Relaxed structures from a DFT study of these cases:
- Mo(C6H6)2 adsorbed on bare Co(0001)
- the reaction Mo(C6H6)2 → C12H11Mo* + H* (by C-H scission) on bare Co(0001)
- the reaction Mo(C6H6)2 → Mo(C6H6)* + C6H6* on bare Co(0001)

They can include metastable forms and reference structures, such as a clean host or a free molecule. Learned potentials proposed many of the starting structures, and made any amorphous part.

A slab (C12Co64H12Mo, net moment 114.8 μB), relaxed in r2SCAN+rVV10 with the first 32 atoms held:
89
Lattice="9.8533 0 0 -4.9267 8.5332 0 0 0 27.5" pbc="T T F"
Co 0 1.422 6
Co 2.463 1.422 6
Co 4.927 1.422 6
Co 7.39 1.422 6
Co -1.232 3.556 6
Co 1.232 3.556 6
Co 3.695 3.556 6
Co 6.158 3.556 6
Co -2.463 5.689 6
Co 0 5.689 6
Co 2.463 5.689 6
Co 4.927 5.689 6
Co -3.695 7.822 6
Co -1.232 7.822 6
Co 1.232 7.822 6
Co 3.695 7.822 6
Co 1.232 0.711 8.001
Co 3.695 0.711 8.001
Co 6.158 0.711 8.001
Co 8.622 0.711 8.001
Co 0 2.844 8.001
Co 2.463 2.844 8.001
Co 4.927 2.844 8.001
Co 7.39 2.844 8.001
Co -1.232 4.978 8.001
Co 1.232 4.978 8.001
Co 3.695 4.978 8.001
Co 6.158 4.978 8.001
Co -2.463 7.111 8.001
Co 0 7.111 8.001
Co 2.463 7.111 8.001
Co 4.927 7.111 8.001
Co -0.004 1.425 10.087
Co 2.457 1.422 10.063
Co 4.923 1.427 10.057
Co 7.389 1.422 10.064
Co -1.232 3.557 10.064
Co 1.224 3.557 10.064
Co 3.692 3.558 10.063
Co 6.154 3.558 10.062
Co -2.47 5.69 10.057
Co -0.004 5.694 10.06
Co 2.462 5.69 10.057
Co 4.922 5.69 10.063
Co -3.697 7.827 10.063
Co -1.233 7.823 10.06
Co 1.226 7.823 10.06
Co 3.69 7.828 10.064
Co 1.242 0.706 12.004
Co 3.701 0.712 11.979
Co 6.146 0.711 11.978
Co 8.607 0.706 12.008
Co 4.924 2.846 11.995
Co -0.003 2.86 12.007
Co 2.471 2.852 11.976
Co 7.376 2.853 11.977
Co -1.238 4.989 11.978
Co 1.232 4.989 11.979
Co 3.692 4.98 11.996
Co 6.155 4.98 11.995
Co -2.46 7.106 11.979
Co -0.003 7.113 11.994
Co 2.455 7.105 11.979
Co 4.924 7.1 11.977
C 9.843 0.005 14.927
H 2.16 0.16 14.943
H 7.674 0.186 14.918
C 1.225 0.707 14.93
C 8.616 0.722 14.915
C -1.227 2.143 14.903
C 1.233 2.128 14.92
H 2.176 2.664 14.918
H 7.691 2.691 14.891
C 0.008 2.847 14.91
H 0.014 3.931 14.911
H 4.91 7.454 14.928
Mo -0.012 1.438 16.698
H 2.174 2.666 18.437
H 7.697 2.75 18.426
H 0.034 3.957 18.415
C 9.81 0.04 18.49
H 2.125 0.166 18.463
H 7.649 0.25 18.456
C 1.198 0.725 18.482
C 8.596 0.773 18.479
C 1.226 2.143 18.468
C -1.23 2.191 18.461
C 0.012 2.875 18.457
H 4.862 7.491 18.477

A slab (C12Co64H12Mo, net moment 115.2 μB), relaxed in r2SCAN+rVV10 with the first 32 atoms held:
89
Lattice="9.8533 0 0 -4.9267 8.5332 0 0 0 27.5" pbc="T T F"
Co 0 1.422 6
Co 2.463 1.422 6
Co 4.927 1.422 6
Co 7.39 1.422 6
Co -1.232 3.556 6
Co 1.232 3.556 6
Co 3.695 3.556 6
Co 6.158 3.556 6
Co -2.463 5.689 6
Co 0 5.689 6
Co 2.463 5.689 6
Co 4.927 5.689 6
Co -3.695 7.822 6
Co -1.232 7.822 6
Co 1.232 7.822 6
Co 3.695 7.822 6
Co 1.232 0.711 8.001
Co 3.695 0.711 8.001
Co 6.158 0.711 8.001
Co 8.622 0.711 8.001
Co 0 2.844 8.001
Co 2.463 2.844 8.001
Co 4.927 2.844 8.001
Co 7.39 2.844 8.001
Co -1.232 4.978 8.001
Co 1.232 4.978 8.001
Co 3.695 4.978 8.001
Co 6.158 4.978 8.001
Co -2.463 7.111 8.001
Co 0 7.111 8.001
Co 2.463 7.111 8.001
Co 4.927 7.111 8.001
Co 2.447 1.415 10.023
Co 1.214 3.561 10.026
Co 2.455 5.685 10.048
Co -1.238 7.821 10.048
Co 1.221 7.822 10.039
Co -0.014 1.429 10.051
Co 4.924 1.43 10.052
Co 7.391 1.442 10.066
Co 6.156 3.55 10.077
Co -1.254 3.589 10.126
Co 3.701 3.557 10.052
Co -2.447 5.68 10.121
Co -0.027 5.688 10.123
Co 4.931 5.689 10.05
Co -3.691 7.814 10.067
Co 3.698 7.824 10.052
Co 3.673 0.721 11.937
Co 2.448 2.824 11.904
Co 2.465 7.126 11.942
Co 1.223 0.711 11.969
Co 6.165 0.718 11.957
Co 8.607 0.711 11.985
Co -0.018 2.823 11.958
Co 4.931 2.835 12.006
Co 1.245 4.938 11.986
Co 3.71 4.986 11.959
Co 6.154 4.983 12.032
Co -2.486 7.099 12.034
Co 4.938 7.109 11.995
Co -0.024 7.166 12.01
Co 7.374 2.858 12.083
Co -1.225 4.974 12.434
H 3.331 4.814 13.825
H 1.291 4.982 13.811
H 0.265 7.245 13.805
H 4.215 2.485 13.945
C 0.172 5.062 13.875
C -0.435 6.361 13.914
H -0.187 2.978 14.395
C -0.564 3.995 14.495
C 4.144 4.575 14.527
C 4.612 3.254 14.622
Mo 6.505 4.674 14.564
C -1.557 6.566 14.805
H -1.971 7.567 14.875
H 4.257 6.615 15.292
C 4.619 5.6 15.391
C 5.576 2.896 15.597
C -1.378 4.288 15.633
H 5.947 1.882 15.663
C -1.77 5.642 15.846
H -1.431 3.559 16.431
C 5.353 5.171 16.524
C 5.817 3.852 16.624
H -2.15 5.97 16.801
H 5.631 5.892 17.28
H 6.482 3.598 17.44

A slab (C12Co64H12Mo, net moment 115.1 μB), relaxed in r2SCAN+rVV10 with the first 32 atoms held:
89
Lattice="9.8533 0 0 -4.9267 8.5332 0 0 0 27.5" pbc="T T F"
Co 0 1.422 6
Co 2.463 1.422 6
Co 4.927 1.422 6
Co 7.39 1.422 6
Co -1.232 3.556 6
Co 1.232 3.556 6
Co 3.695 3.556 6
Co 6.158 3.556 6
Co -2.463 5.689 6
Co 0 5.689 6
Co 2.463 5.689 6
Co 4.927 5.689 6
Co -3.695 7.822 6
Co -1.232 7.822 6
Co 1.232 7.822 6
Co 3.695 7.822 6
Co 1.232 0.711 8.001
Co 3.695 0.711 8.001
Co 6.158 0.711 8.001
Co 8.622 0.711 8.001
Co 0 2.844 8.001
Co 2.463 2.844 8.001
Co 4.927 2.844 8.001
Co 7.39 2.844 8.001
Co -1.232 4.978 8.001
Co 1.232 4.978 8.001
Co 3.695 4.978 8.001
Co 6.158 4.978 8.001
Co -2.463 7.111 8.001
Co 0 7.111 8.001
Co 2.463 7.111 8.001
Co 4.927 7.111 8.001
Co -0.003 1.44 10.025
Co 2.471 1.433 10.026
Co 7.386 1.43 10.049
Co 1.238 3.566 10.049
Co -2.472 5.685 10.049
Co -1.236 7.832 10.047
Co 1.231 7.832 10.04
Co 4.933 1.446 10.124
Co 6.136 3.546 10.124
Co -1.247 3.556 10.069
Co 3.729 3.558 10.118
Co -0.007 5.686 10.051
Co 2.472 5.68 10.064
Co 4.918 5.694 10.076
Co -3.703 7.816 10.052
Co 3.697 7.821 10.052
Co 1.218 0.733 11.907
Co 8.64 0.725 11.937
Co 0.008 7.103 11.942
Co 3.649 0.721 11.989
Co 6.215 0.705 12.011
Co 0.001 2.853 11.969
Co 2.448 2.87 11.952
Co 7.385 2.871 12.037
Co -1.244 4.969 11.996
Co 1.233 4.992 11.983
Co 6.162 4.982 12.036
Co -2.467 7.095 11.957
Co 2.462 7.103 11.956
Co 4.912 7.111 12.004
Co 3.712 4.983 12.069
Co 4.914 2.845 12.422
H 6.136 0.421 13.799
H 3.67 0.672 13.819
H -2.417 7.486 13.831
C 5.729 1.476 13.901
C 4.299 1.601 13.871
H 4.979 7.885 13.966
H 2.685 2.965 14.401
C 3.751 2.772 14.503
C -3.025 6.906 14.54
Mo 5.731 4.813 14.579
C 5.451 7.162 14.644
C 6.47 2.338 14.801
H 7.544 2.197 14.867
H -1.309 5.786 15.291
C -2.369 5.98 15.396
C 4.667 6.508 15.626
C 4.411 3.304 15.652
H 3.606 6.703 15.707
C 5.779 2.961 15.858
H 3.811 3.714 16.453
C -3.1 5.553 16.531
C 5.38 5.816 16.644
H 6.255 3.117 16.814
H -2.609 4.948 17.281
H 4.832 5.367 17.463

A slab (C12Co64H12Mo, net moment 114.8 μB), relaxed in r2SCAN+rVV10 with the first 32 atoms held:
89
Lattice="9.8533 0 0 -4.9267 8.5332 0 0 0 27.5" pbc="T T F"
Co 0 1.422 6
Co 2.463 1.422 6
Co 4.927 1.422 6
Co 7.39 1.422 6
Co -1.232 3.556 6
Co 1.232 3.556 6
Co 3.695 3.556 6
Co 6.158 3.556 6
Co -2.463 5.689 6
Co 0 5.689 6
Co 2.463 5.689 6
Co 4.927 5.689 6
Co -3.695 7.822 6
Co -1.232 7.822 6
Co 1.232 7.822 6
Co 3.695 7.822 6
Co 1.232 0.711 8.001
Co 3.695 0.711 8.001
Co 6.158 0.711 8.001
Co 8.622 0.711 8.001
Co 0 2.844 8.001
Co 2.463 2.844 8.001
Co 4.927 2.844 8.001
Co 7.39 2.844 8.001
Co -1.232 4.978 8.001
Co 1.232 4.978 8.001
Co 3.695 4.978 8.001
Co 6.158 4.978 8.001
Co -2.463 7.111 8.001
Co 0 7.111 8.001
Co 2.463 7.111 8.001
Co 4.927 7.111 8.001
Co -0.001 1.425 10.063
Co 2.457 1.425 10.063
Co 4.924 1.425 10.064
Co 7.385 1.425 10.064
Co -1.237 3.557 10.06
Co 1.228 3.56 10.062
Co 3.693 3.557 10.06
Co 6.154 3.557 10.064
Co -2.466 5.693 10.062
Co -0.001 5.689 10.062
Co 2.457 5.69 10.062
Co 4.921 5.693 10.063
Co -3.699 7.824 10.077
Co -1.236 7.822 10.062
Co 1.228 7.827 10.06
Co 3.692 7.822 10.063
Co 1.229 0.724 11.997
Co 3.701 0.718 11.978
Co 6.156 0.713 11.997
Co 8.61 0.718 11.978
Co 4.923 2.846 11.997
Co 7.388 2.847 11.997
Co -0.005 2.853 11.984
Co 2.463 2.852 11.984
Co -1.231 4.975 11.983
Co 1.229 4.979 11.997
Co 3.688 4.974 11.983
Co 6.155 4.969 11.978
Co -2.457 7.108 11.997
Co 0.004 7.111 11.982
Co 2.454 7.112 11.984
Co 4.916 7.108 11.998
C 0.44 0.481 15.037
C 1.856 0.577 15.037
H -0.165 1.38 15.033
H 2.334 1.549 15.038
H 5.055 5.588 15.028
H -2.3 5.757 15.029
C 5.532 6.561 15.033
C -2.904 6.657 15.033
H 3.66 7.667 15.038
C 4.741 7.739 15.036
C -2.278 7.931 15.035
H -1.197 8.004 15.028
Mo -3.694 7.833 16.823
C 0.445 0.479 18.593
C 1.86 0.566 18.595
H -0.153 1.381 18.563
H 2.343 1.535 18.57
H 5.041 5.591 18.557
H -2.317 5.745 18.565
C -2.915 6.647 18.594
C 5.523 6.56 18.589
H 3.659 7.675 18.556
C 4.739 7.742 18.589
C -2.283 7.917 18.597
H -1.203 7.984 18.572

A slab (C12Co64H12Mo, net moment 114.5 μB), relaxed in r2SCAN+rVV10 with the first 32 atoms held:
89
Lattice="9.8533 0 0 -4.9267 8.5332 0 0 0 27.5" pbc="T T F"
Co 0 1.422 6
Co 2.463 1.422 6
Co 4.927 1.422 6
Co 7.39 1.422 6
Co -1.232 3.556 6
Co 1.232 3.556 6
Co 3.695 3.556 6
Co 6.158 3.556 6
Co -2.463 5.689 6
Co 0 5.689 6
Co 2.463 5.689 6
Co 4.927 5.689 6
Co -3.695 7.822 6
Co -1.232 7.822 6
Co 1.232 7.822 6
Co 3.695 7.822 6
Co 1.232 0.711 8.001
Co 3.695 0.711 8.001
Co 6.158 0.711 8.001
Co 8.622 0.711 8.001
Co 0 2.844 8.001
Co 2.463 2.844 8.001
Co 4.927 2.844 8.001
Co 7.39 2.844 8.001
Co -1.232 4.978 8.001
Co 1.232 4.978 8.001
Co 3.695 4.978 8.001
Co 6.158 4.978 8.001
Co -2.463 7.111 8.001
Co 0 7.111 8.001
Co 2.463 7.111 8.001
Co 4.927 7.111 8.001
Co 2.452 1.42 10.041
Co 4.922 1.428 10.048
Co 7.393 1.421 10.042
Co 3.694 3.556 10.048
Co 6.151 3.556 10.048
Co 4.922 5.699 10.042
Co -0.004 1.429 10.059
Co -1.235 3.573 10.074
Co 1.226 3.572 10.073
Co -2.455 5.685 10.072
Co 2.446 5.685 10.073
Co -3.696 7.823 10.059
Co -1.224 7.817 10.072
Co 1.216 7.818 10.073
Co 3.687 7.823 10.059
Co -0.004 5.692 10.151
Co 1.227 0.712 11.985
Co 3.685 0.738 11.956
Co 6.162 0.739 11.957
Co 8.619 0.713 11.986
Co -0.003 2.832 11.979
Co 2.479 2.828 11.955
Co 4.923 2.846 11.984
Co 7.368 2.829 11.957
Co 3.716 4.973 11.956
Co 6.13 4.972 11.956
Co -2.479 7.12 11.976
Co 2.472 7.121 11.977
Co 4.923 7.115 11.985
Co -1.272 4.959 12.085
Co 1.266 4.957 12.083
Co -0.003 7.159 12.084
C 0.015 4.262 14.294
C -1.243 4.962 14.343
C 1.255 4.994 14.343
C -1.256 6.401 14.312
C 1.232 6.433 14.316
H 0.029 3.178 14.39
H -2.202 6.932 14.405
H 2.164 6.987 14.409
C -0.021 7.14 14.35
H -2.166 4.412 14.48
H 2.193 4.467 14.479
H -0.035 8.215 14.489
Mo -0.003 5.688 16.097
H 1.042 3.4 17.83
H -1.446 3.634 17.833
H 2.489 5.441 17.838
C 0.591 4.384 17.866
C -0.82 4.517 17.868
C 1.411 5.541 17.871
C -1.412 5.806 17.881
H -2.489 5.908 17.856
C 0.82 6.83 17.886
C -0.591 6.963 17.888
H 1.447 7.713 17.866
H -1.043 7.947 17.869

A slab (C12Co64H12Mo, net moment 115.2 μB), relaxed in r2SCAN+rVV10 with the first 32 atoms held:
89
Lattice="9.8533 0 0 -4.9267 8.5332 0 0 0 27.5" pbc="T T F"
Co 0 1.422 6
Co 2.463 1.422 6
Co 4.927 1.422 6
Co 7.39 1.422 6
Co -1.232 3.556 6
Co 1.232 3.556 6
Co 3.695 3.556 6
Co 6.158 3.556 6
Co -2.463 5.689 6
Co 0 5.689 6
Co 2.463 5.689 6
Co 4.927 5.689 6
Co -3.695 7.822 6
Co -1.232 7.822 6
Co 1.232 7.822 6
Co 3.695 7.822 6
Co 1.232 0.711 8.001
Co 3.695 0.711 8.001
Co 6.158 0.711 8.001
Co 8.622 0.711 8.001
Co 0 2.844 8.001
Co 2.463 2.844 8.001
Co 4.927 2.844 8.001
Co 7.39 2.844 8.001
Co -1.232 4.978 8.001
Co 1.232 4.978 8.001
Co 3.695 4.978 8.001
Co 6.158 4.978 8.001
Co -2.463 7.111 8.001
Co 0 7.111 8.001
Co 2.463 7.111 8.001
Co 4.927 7.111 8.001
Co 4.939 1.416 10.023
Co 6.16 3.557 10.046
Co 4.929 5.685 10.04
Co -3.691 7.821 10.048
Co -1.231 7.81 10.026
Co 1.23 7.811 10.049
Co -0.006 1.432 10.05
Co 2.457 1.432 10.053
Co 7.392 1.435 10.065
Co -1.233 3.58 10.124
Co 1.234 3.558 10.08
Co 3.685 3.553 10.052
Co -2.451 5.671 10.123
Co -0.019 5.658 10.122
Co 2.444 5.684 10.064
Co 3.689 7.827 10.051
Co 3.718 0.71 11.905
Co 4.929 2.823 11.934
Co 4.911 7.109 11.944
Co 1.214 0.721 11.955
Co 6.161 0.706 11.969
Co 8.615 0.724 11.992
Co -0.005 2.839 12.042
Co 7.41 2.835 12.028
Co 2.467 2.856 12.01
Co 6.123 4.934 12.009
Co 3.686 4.985 11.954
Co -2.436 7.146 11.989
Co 0.025 7.11 11.955
Co 2.469 7.101 11.984
Co 1.226 4.962 12.076
Co -1.23 4.988 12.436
H 5.923 5.137 13.801
H -2.493 7.167 13.817
H 1.535 0.517 13.864
H 3.144 2.424 13.884
C -2.812 4.98 13.908
C -1.998 6.16 13.878
H -0.019 6.893 14.416
C -0.712 6.061 14.517
C 1.379 1.354 14.558
C 2.294 2.418 14.585
Mo 0.127 3.361 14.579
H 6.792 3.029 14.841
C 7.435 3.902 14.791
H 9.428 0.478 15.417
C 0.281 1.296 15.459
C 2.169 3.468 15.531
H 2.876 4.286 15.546
C -0.577 5.223 15.666
C -1.537 4.184 15.852
H 0.059 5.551 16.476
C 0.344 2.18 16.569
C 1.265 3.235 16.604
H -1.641 3.681 16.802
H -0.387 2.086 17.361
H 1.199 3.955 17.41

A slab (C12Co64H12Mo, net moment 115 μB), relaxed in r2SCAN+rVV10 with the first 32 atoms held:
89
Lattice="9.8533 0 0 -4.9267 8.5332 0 0 0 27.5" pbc="T T F"
Co 0 1.422 6
Co 2.463 1.422 6
Co 4.927 1.422 6
Co 7.39 1.422 6
Co -1.232 3.556 6
Co 1.232 3.556 6
Co 3.695 3.556 6
Co 6.158 3.556 6
Co -2.463 5.689 6
Co 0 5.689 6
Co 2.463 5.689 6
Co 4.927 5.689 6
Co -3.695 7.822 6
Co -1.232 7.822 6
Co 1.232 7.822 6
Co 3.695 7.822 6
Co 1.232 0.711 8.001
Co 3.695 0.711 8.001
Co 6.158 0.711 8.001
Co 8.622 0.711 8.001
Co 0 2.844 8.001
Co 2.463 2.844 8.001
Co 4.927 2.844 8.001
Co 7.39 2.844 8.001
Co -1.232 4.978 8.001
Co 1.232 4.978 8.001
Co 3.695 4.978 8.001
Co 6.158 4.978 8.001
Co -2.463 7.111 8.001
Co 0 7.111 8.001
Co 2.463 7.111 8.001
Co 4.927 7.111 8.001
Co -0.004 1.421 10.046
Co 2.457 1.43 10.026
Co 7.394 1.423 10.026
Co -1.234 3.558 10.045
Co 1.232 3.557 10.046
Co -0.007 5.684 10.026
Co 4.925 1.424 10.07
Co 3.701 3.57 10.079
Co 6.151 3.565 10.075
Co -2.482 5.691 10.079
Co 2.469 5.69 10.077
Co 4.924 5.691 10.141
Co -3.702 7.816 10.077
Co -1.235 7.825 10.071
Co 1.229 7.823 10.071
Co 3.7 7.809 10.08
Co 1.237 0.747 11.954
Co 3.649 0.741 12.005
Co 6.204 0.735 12.007
Co 8.623 0.728 11.962
Co -0.001 2.845 11.972
Co 2.447 2.84 11.962
Co 4.931 2.842 12.035
Co 7.416 2.822 11.951
Co -1.221 4.968 11.961
Co 1.196 4.966 11.953
Co -2.465 7.118 12.038
Co -0.005 7.059 12.005
Co 2.457 7.108 12.036
Co 6.198 4.935 12.087
Co 3.637 4.964 12.089
Co 4.942 7.168 12.09
Mo -0.007 8.531 13.96
C 5.513 4.379 14.078
C 4.073 4.53 14.097
C 6.353 5.528 14.096
C 3.5 5.832 14.082
C 5.764 6.85 14.082
C 4.349 7.002 14.1
H 5.932 3.428 14.391
H 3.467 3.698 14.438
H -2.476 5.417 14.436
H 2.467 5.943 14.396
H -3.476 7.687 14.398
H 3.933 7.944 14.44
C 3.592 0.493 15.793
H 2.58 0.873 15.778
C 6.018 0.906 15.786
C 4.685 1.392 15.786
H 6.853 1.592 15.767
H 4.502 2.457 15.782
H 0.413 6.065 15.775
H -1.921 6.938 15.785
C 0.235 7.132 15.791
C -1.09 7.629 15.787
H 2.336 7.669 15.778
C 1.323 8.042 15.783

A slab (C12Co64H12Mo, net moment 115.2 μB), relaxed in r2SCAN+rVV10 with the first 32 atoms held:
89
Lattice="9.8533 0 0 -4.9267 8.5332 0 0 0 27.5" pbc="T T F"
Co 0 1.422 6
Co 2.463 1.422 6
Co 4.927 1.422 6
Co 7.39 1.422 6
Co -1.232 3.556 6
Co 1.232 3.556 6
Co 3.695 3.556 6
Co 6.158 3.556 6
Co -2.463 5.689 6
Co 0 5.689 6
Co 2.463 5.689 6
Co 4.927 5.689 6
Co -3.695 7.822 6
Co -1.232 7.822 6
Co 1.232 7.822 6
Co 3.695 7.822 6
Co 1.232 0.711 8.001
Co 3.695 0.711 8.001
Co 6.158 0.711 8.001
Co 8.622 0.711 8.001
Co 0 2.844 8.001
Co 2.463 2.844 8.001
Co 4.927 2.844 8.001
Co 7.39 2.844 8.001
Co -1.232 4.978 8.001
Co 1.232 4.978 8.001
Co 3.695 4.978 8.001
Co 6.158 4.978 8.001
Co -2.463 7.111 8.001
Co 0 7.111 8.001
Co 2.463 7.111 8.001
Co 4.927 7.111 8.001
Co 1.215 3.547 10.045
Co 2.468 5.686 10.032
Co -1.228 7.82 10.045
Co 3.693 7.841 10.044
Co 0.003 1.421 10.114
Co 2.455 1.404 10.059
Co 4.928 1.449 10.099
Co 7.4 1.41 10.058
Co -1.215 3.552 10.057
Co 3.699 3.553 10.066
Co 6.105 3.587 10.055
Co -2.486 5.674 10.098
Co -0.02 5.701 10.057
Co 4.93 5.687 10.066
Co -3.683 7.838 10.06
Co 1.211 7.834 10.058
Co 2.475 2.836 11.901
Co 7.329 2.88 11.907
Co 1.228 5.005 11.922
Co 2.437 7.102 11.921
Co 4.939 7.104 11.9
Co 3.69 0.699 12.005
Co 6.18 0.728 12.027
Co -1.236 4.952 12.022
Co 3.715 4.966 12.003
Co -2.454 7.12 12.006
Co 0.006 7.107 12.02
Co 1.238 0.706 12.106
Co 8.602 0.679 12.085
Co 0.018 2.877 12.085
Co 4.921 2.794 12.178
Co 6.198 5.006 12.179
H -1.223 7.818 13.048
C 0.352 1.21 13.834
C 4.179 3.847 13.913
C 4.907 5.113 13.916
Mo 8.197 2.372 14.054
H 1.291 3.182 14.069
H 4.043 7.941 14.072
H 3.122 3.882 14.171
H 4.346 6.009 14.174
C 4.884 2.636 14.292
C 6.308 5.111 14.293
C 9.197 0.392 14.476
H 4.263 1.778 14.533
C 0.555 2.493 14.476
H -3.115 6.078 14.535
C 6.079 2.783 15.094
C 6.781 4.002 15.094
C 8.527 0.769 15.675
C -0.104 2.882 15.677
H 6.166 2.116 15.943
H -2.448 4.261 15.941
H 7.789 0.103 16.105
H 0.106 3.852 16.11
C -1.015 1.999 16.289
H 8.301 2.309 17.178

A slab (C12Co64H12Mo, net moment 114.1 μB), relaxed in r2SCAN+rVV10 with the first 32 atoms held:
89
Lattice="9.8533 0 0 -4.9267 8.5332 0 0 0 27.5" pbc="T T F"
Co 0 1.422 6
Co 2.463 1.422 6
Co 4.927 1.422 6
Co 7.39 1.422 6
Co -1.232 3.556 6
Co 1.232 3.556 6
Co 3.695 3.556 6
Co 6.158 3.556 6
Co -2.463 5.689 6
Co 0 5.689 6
Co 2.463 5.689 6
Co 4.927 5.689 6
Co -3.695 7.822 6
Co -1.232 7.822 6
Co 1.232 7.822 6
Co 3.695 7.822 6
Co 1.232 0.711 8.001
Co 3.695 0.711 8.001
Co 6.158 0.711 8.001
Co 8.622 0.711 8.001
Co 0 2.844 8.001
Co 2.463 2.844 8.001
Co 4.927 2.844 8.001
Co 7.39 2.844 8.001
Co -1.232 4.978 8.001
Co 1.232 4.978 8.001
Co 3.695 4.978 8.001
Co 6.158 4.978 8.001
Co -2.463 7.111 8.001
Co 0 7.111 8.001
Co 2.463 7.111 8.001
Co 4.927 7.111 8.001
Co 0 1.429 10.046
Co 2.458 1.425 10.047
Co 7.389 1.423 10.037
Co 4.925 5.687 10.043
Co -1.243 7.816 10.043
Co 1.22 7.821 10.049
Co 3.677 7.811 10.039
Co 4.921 1.432 10.063
Co -1.246 3.57 10.082
Co 1.218 3.563 10.051
Co 3.697 3.552 10.062
Co 6.157 3.556 10.096
Co -2.465 5.679 10.084
Co -0.02 5.678 10.14
Co 2.451 5.684 10.06
Co -3.696 7.822 10.051
Co 8.662 0.678 11.931
Co 4.924 7.144 11.942
Co 1.245 0.718 11.977
Co 3.687 0.715 11.961
Co 6.165 0.718 11.953
Co 2.45 2.845 11.963
Co 7.436 2.754 12.015
Co 0.039 2.858 11.985
Co 3.689 4.979 11.963
Co 6.11 5.039 12.018
Co -2.43 7.139 11.994
Co 2.429 7.096 11.981
Co -0.006 7.151 12.042
Co 4.913 2.84 12.069
Co 1.241 4.973 12.085
Co -1.297 4.949 12.178
C 6.581 2.259 14.004
C 7.781 3.024 14.019
C 5.24 4.315 13.991
C -2.099 4.489 14.016
C 6.425 5.11 14.027
C 5.283 2.881 14.072
Mo -0.072 5.789 14.198
H 6.667 1.21 14.277
H -1.156 2.541 14.347
H 4.308 4.809 14.25
H -3.503 6.132 14.386
H 4.457 2.355 14.54
H 2.46 7.606 14.477
H 5.156 0.176 14.932
H -1.513 4.862 14.941
C 1.687 7.09 15.04
H 2.781 5.22 15.121
C 0.434 7.708 15.278
C 1.868 5.729 15.378
C -0.559 7.031 16.04
C 0.88 5.041 16.138
H -1.501 7.517 16.256
H 1.037 4.012 16.431
C -0.292 5.729 16.525
H -1.057 5.204 17.085
